Relaxed structures from a DFT study of one In atom on free-standing monolayer h-BN with a four-atom hole (one N and its three neighbours)

They can include metastable forms and reference structures, such as a clean host or a free molecule. Learned potentials proposed many of the starting structures, and made any amorphous part.

A slab (B33InN35, net moment 1 μB), relaxed in r2SCAN+rVV10:
69
Lattice="14.9964 0 0 -7.4982 12.9873 0 0 0 14" pbc="T T F"
N -4.868 12.95 6.289
B 3.769 0.73 6.637
N -3.735 10.815 6.641
B -4.985 11.549 6.588
B -2.492 11.534 6.669
N -2.479 12.982 6.664
B 6.26 0.718 6.785
N -2.528 8.644 6.836
B -3.778 9.38 6.785
B -1.274 9.358 6.841
N -1.259 10.803 6.77
N -6.23 10.921 6.789
B -0.017 11.526 6.844
N 0.002 12.973 6.832
B 8.752 0.708 6.903
N 3.744 2.148 6.886
N 6.244 2.161 6.875
N 8.736 2.156 6.913
B 4.993 2.876 6.947
B 7.49 2.886 6.934
B 9.983 2.873 6.948
B -2.529 7.203 6.925
N -0.033 8.625 6.943
N 9.949 8.7 6.909
B 11.28 0.683 6.999
N 11.229 2.137 6.968
B 2.477 2.813 7.049
B 12.457 2.859 7.043
N 7.481 4.332 7.017
N 9.973 4.326 6.973
N 12.466 4.314 7.009
B -1.273 5.02 7.025
B 8.724 5.065 7.014
B 11.214 5.053 6.978
N -1.281 6.466 6.98
N 8.716 6.516 7.049
N 11.209 6.5 6.954
B -0.031 7.182 7
B 9.958 7.248 6.974
B 1.213 9.348 7.018
B 8.692 9.474 6.999
N 1.211 10.793 6.96
N 2.497 12.963 6.977
B 0.002 2.815 7.122
N -0.025 4.287 7.069
N 2.473 4.271 7.119
N 4.984 4.315 7.078
B 1.223 5.004 7.101
B 3.724 5.015 7.13
B 6.233 5.055 7.096
N 1.215 6.448 7.08
B 2.463 7.174 7.142
B 2.45 11.518 7.06
In 7.262 12.407 7.118
N 4.981 12.884 7.068
N 1.231 2.071 7.21
N -1.272 2.218 7.195
N 3.715 6.457 7.184
N 6.228 6.499 7.193
B 4.963 7.198 7.243
B 7.471 7.258 7.161
N 2.448 8.614 7.151
N 7.466 8.713 7.233
N 4.947 8.631 7.349
B 3.691 9.336 7.277
N 3.647 10.775 7.271
B 4.89 11.475 7.408
B 6.193 9.399 7.453
N 6.084 10.79 7.711

A slab (B33InN35, net moment 1 μB), relaxed in r2SCAN+rVV10:
69
Lattice="14.9964 0 0 -7.4982 12.9873 0 0 0 14" pbc="T T F"
N 1.281 2.285 6.28
B 0.005 2.883 6.565
B 2.512 2.889 6.637
N -0.006 4.334 6.622
N 2.499 4.34 6.668
B 1.238 5.051 6.668
N -1.165 2.119 6.753
B -1.271 5.015 6.759
B 3.745 5.052 6.795
N -1.283 6.465 6.819
N 1.221 6.484 6.782
B -0.038 7.194 6.848
N 3.727 2.159 6.891
N 4.987 4.318 6.881
N 12.501 4.255 6.873
B 6.237 5.034 6.931
B 11.248 4.989 6.936
N 11.226 6.447 6.912
N 3.731 6.492 6.851
N 6.227 6.479 6.909
N 8.725 6.464 6.936
B -2.532 7.185 6.898
B 2.468 7.199 6.869
B 4.981 7.217 6.917
B 7.472 7.2 6.925
B 9.976 7.175 6.935
N 7.456 8.648 6.942
B 12.542 2.779 6.967
B 4.982 2.877 6.954
N 7.485 4.303 7.005
N 9.994 4.28 7.016
B 8.741 5.013 6.985
N -2.546 8.635 6.964
N -0.052 8.634 6.966
N 2.447 8.628 7.001
N 9.963 8.629 6.962
N 4.969 8.659 7
B 8.697 9.348 6.999
B -3.794 9.365 6.996
B -1.301 9.358 7.011
B 6.223 9.421 7.002
In 14.356 0.074 7.098
B 3.671 0.73 7.052
B 6.199 0.708 7.149
N 6.222 2.149 7.088
B 10.014 2.831 7.142
B 7.488 2.861 7.096
B 3.694 9.339 7.098
B 1.196 9.352 7.058
N -6.216 10.766 7.141
N -3.803 10.812 7.052
N -1.314 10.804 7.101
N 6.142 10.852 7.086
B -2.56 11.534 7.107
B -5.065 11.573 7.095
N -2.569 12.983 7.133
N 2.404 0.021 7.199
N 8.735 2.135 7.193
N 11.272 2.099 7.214
N 1.178 10.789 7.196
B -0.061 11.522 7.176
N -0.056 12.966 7.212
B 8.708 0.69 7.261
N 3.649 10.748 7.313
B 2.425 11.505 7.316
B 4.878 11.476 7.431
N 2.442 12.948 7.373
B 11.228 0.657 7.457
N 4.881 12.857 7.72

A slab (B33InN35, net moment 1 μB), relaxed in r2SCAN+rVV10:
69
Lattice="14.9964 0 0 -7.4982 12.9873 0 0 0 14" pbc="T T F"
N 6.219 10.821 6.518
N 1.201 2.272 6.552
B 2.484 2.883 6.719
N 5.007 8.665 6.739
B 4.995 11.545 6.748
N 3.717 2.155 6.834
N 2.491 4.34 6.751
N 4.993 4.325 6.826
B 3.747 5.054 6.781
N 3.749 6.5 6.783
B 2.498 7.221 6.818
B 5.002 7.221 6.796
N 2.497 8.664 6.82
B 3.749 9.381 6.765
B 6.267 9.399 6.761
N 3.739 10.82 6.797
B 4.978 2.876 6.87
B 6.245 5.047 6.899
B 1.247 5.062 6.857
N 1.245 6.505 6.88
N 6.25 6.497 6.88
B 1.248 9.39 6.91
N 1.249 10.833 6.93
B 2.504 11.552 6.899
N 5.074 12.955 6.886
N 4.954 0.005 7.022
N 7.495 0.007 7.001
N 10.036 0.005 6.981
B 3.654 0.711 6.966
B 6.223 0.72 6.99
B 8.765 0.721 7.009
B 11.333 0.714 7.024
N 6.235 2.163 6.95
N 8.754 2.163 7.043
B -0.004 2.887 6.979
B 7.494 2.88 6.996
N 7.494 4.327 6.994
N -0.003 4.351 6.978
B -0.003 7.226 6.984
B 7.495 7.223 7.001
N -0.002 8.669 6.991
N 7.494 8.678 7.009
B -0.003 11.552 7
In 7.534 12.593 6.985
N 11.271 2.157 7.148
B 10.011 2.878 7.114
B 8.744 5.048 7.086
B -1.254 5.063 7.101
N -1.251 6.504 7.082
N 8.739 6.497 7.11
B -1.254 9.39 7.08
N -1.253 10.833 7.07
B -2.509 11.553 7.108
N -5.076 12.948 7.087
B 12.507 2.885 7.248
N -2.498 4.34 7.209
N 9.997 4.326 7.152
B 11.243 5.055 7.188
N 11.241 6.5 7.188
B -2.504 7.222 7.154
B 9.988 7.224 7.186
N -2.502 8.663 7.166
N 9.985 8.665 7.249
B -3.755 9.38 7.23
B 8.725 9.407 7.249
N -3.742 10.818 7.215
B -5.001 11.537 7.26
N -1.208 2.272 7.407
N -6.225 10.82 7.482

A slab (B33InN35, net moment 1 μB), relaxed in r2SCAN+rVV10:
69
Lattice="14.9964 0 0 -7.4982 12.9873 0 0 0 14" pbc="T T F"
N 1.304 2.314 6.305
B 0.041 2.952 6.534
N 0.025 4.394 6.593
N -1.119 2.183 6.7
B 2.534 2.908 6.668
N 2.523 4.358 6.721
B -1.243 5.066 6.718
B 1.269 5.087 6.697
B 12.589 2.827 6.841
N -2.467 4.304 6.79
N -1.262 6.512 6.801
N 1.248 6.515 6.846
N 3.749 2.175 6.919
N 5.015 4.323 6.945
N 10.031 4.297 6.934
B 11.275 5.029 6.861
B 3.768 5.054 6.885
N 8.754 6.477 6.945
N 11.242 6.489 6.859
B -2.516 7.226 6.858
B -0.013 7.229 6.875
B 9.989 7.218 6.905
N -2.533 8.674 6.922
N 9.956 8.68 6.91
B -3.788 9.404 6.935
N 8.674 10.878 6.919
In 14.652 0.19 6.997
B 3.681 0.742 7.024
N 11.326 2.111 6.997
N 6.259 2.157 7.047
B 10.062 2.841 6.997
B 5.008 2.881 6.972
B 7.529 2.865 7.035
N 7.523 4.308 6.998
B 6.269 5.032 6.998
B 8.776 5.024 6.959
N 3.748 6.487 6.999
B 2.494 7.21 6.999
B 7.501 7.199 7.022
N -0.027 8.666 6.996
B -1.281 9.39 6.994
B 8.69 9.418 6.965
N -3.8 10.845 6.991
B -5.081 11.584 6.992
B -2.546 11.555 7.049
N 2.409 0.025 7.066
N 4.954 0.014 7.077
B 6.235 0.716 7.085
B 8.773 0.697 7.133
N 8.786 2.141 7.061
N 6.256 6.472 7.052
B 4.999 7.186 7.113
N 7.482 8.642 7.075
B 1.225 9.372 7.12
N -1.287 10.833 7.065
B -0.025 11.541 7.133
N -0.005 12.983 7.132
B 11.337 0.66 7.155
N 2.473 8.637 7.152
N 1.221 10.812 7.193
N 2.53 12.96 7.206
N 4.979 8.612 7.279
B 3.72 9.333 7.303
B 6.24 9.329 7.329
B 2.483 11.519 7.279
N 5.041 12.853 7.296
N 3.698 10.757 7.408
B 4.955 11.464 7.465
N 6.14 10.691 7.695

A slab (B33InN35, net moment 1 μB), relaxed in r2SCAN+rVV10:
69
Lattice="14.9964 0 0 -7.4982 12.9873 0 0 0 14" pbc="T T F"
N -1.245 2.186 6.517
N -6.138 10.806 6.577
B -0.011 2.887 6.741
B 12.504 2.852 6.75
N 12.492 4.314 6.746
B 8.747 9.389 6.74
N -0.005 4.337 6.785
B -1.257 5.045 6.766
B 11.245 5.038 6.807
N -1.25 6.489 6.828
N 8.741 6.495 6.84
N 11.246 6.485 6.801
B -2.5 7.208 6.836
B 9.995 7.209 6.8
N -4.992 8.654 6.777
N 7.5 8.684 6.846
N 1.173 2.116 6.914
N 9.992 4.32 6.884
B 1.248 5.037 6.893
B 8.74 5.049 6.908
N 1.253 6.486 6.93
B 0.003 7.207 6.915
B 7.493 7.231 6.88
N -2.494 8.652 6.905
B -3.744 9.37 6.885
In 14.671 0.224 7.014
N 11.258 2.151 6.99
B 2.438 2.809 7.034
B 9.998 2.88 6.996
N 2.477 4.288 6.98
N 4.987 4.318 7.049
N 7.49 4.327 7.002
B 3.73 5.029 7.011
B 6.237 5.05 7.002
N 3.75 6.487 7.001
N 6.247 6.5 6.956
B 2.5 7.209 7.001
B 5.003 7.231 6.991
N 0.004 8.651 7.003
N 5.019 8.69 7.02
B -1.246 9.372 7.005
B 6.281 9.459 6.974
N -3.735 10.809 7.009
B -5.004 11.54 7.007
N 8.748 2.164 7.116
B 4.975 2.873 7.127
B 7.489 2.885 7.096
N 2.504 8.652 7.07
B 1.254 9.373 7.087
B 3.755 9.38 7.102
N -1.246 10.814 7.109
N 6.255 10.905 7.111
B -2.494 11.536 7.132
B 6.246 0.718 7.212
B 8.751 0.722 7.199
B 11.27 0.728 7.238
N 3.721 2.141 7.163
N 6.238 2.161 7.169
N 1.25 10.818 7.176
N 3.738 10.816 7.202
B 0.001 11.54 7.174
B 2.497 11.544 7.233
N -2.498 12.975 7.239
N 0.001 12.984 7.21
N 10.004 0.004 7.258
B 3.735 0.709 7.273
B 4.994 11.542 7.252
N -4.934 12.889 7.437
N 4.979 12.964 7.483

A slab (B33N35), relaxed in r2SCAN+rVV10:
68
Lattice="14.9964 0 0 -7.4982 12.9873 0 0 0 14" pbc="T T F"
N 4.926 0.027 7.019
N 7.495 0.007 7.02
N 10.064 0.027 7.015
N 2.281 0.298 7.009
N 12.709 0.298 7.007
B 6.22 0.724 7.019
B 8.77 0.724 7.018
B 3.675 0.779 7.014
B 11.315 0.779 7.012
N 1.393 1.838 7.003
N 13.598 1.838 7.004
N 3.781 2.19 7.01
N 6.249 2.167 7.015
N 8.742 2.167 7.014
N 11.21 2.19 7.011
B -0.003 2.413 7.003
B 2.506 2.804 7.003
B 12.484 2.805 7.005
B 5.015 2.903 7.008
B 7.495 2.888 7.01
B 9.976 2.903 7.009
N -0.003 4.075 7.001
N 2.48 4.263 6.996
N 4.995 4.339 6.996
N 7.495 4.335 6.997
N 9.996 4.339 7.002
N 12.51 4.263 7.002
B -1.219 4.935 7.002
B 1.213 4.935 6.998
B 3.731 5.037 6.992
B 11.26 5.037 7
B 6.242 5.058 6.99
B 8.748 5.058 6.995
N -1.243 6.439 7.002
N 1.237 6.439 6.997
N -3.754 6.499 6.998
N 3.747 6.499 6.987
N 6.241 6.498 6.98
N 8.749 6.498 6.987
B -2.504 7.22 7.002
B -0.003 7.193 7.002
B 2.497 7.22 6.993
B 5.005 7.244 6.983
B 7.495 7.199 6.981
B 9.985 7.244 6.993
N 7.495 8.624 6.98
N -2.551 8.702 7.005
N -0.003 8.664 7.005
N 2.544 8.702 6.997
N 5.049 8.714 6.984
N 9.941 8.714 6.994
B -1.277 9.399 7.008
B 1.271 9.399 7.005
B 6.326 9.421 6.986
B 8.664 9.421 6.99
B -3.841 9.476 7.003
B 3.834 9.476 6.994
N -1.31 10.851 7.013
N 1.304 10.851 7.011
N 6.607 10.868 6.995
N 8.384 10.868 6.998
N -3.977 10.958 7.008
N 3.971 10.958 7.002
B -2.625 11.581 7.014
B -0.003 11.551 7.016
B 2.619 11.581 7.01
B -5.417 11.789 7.005
B 5.411 11.789 7.001
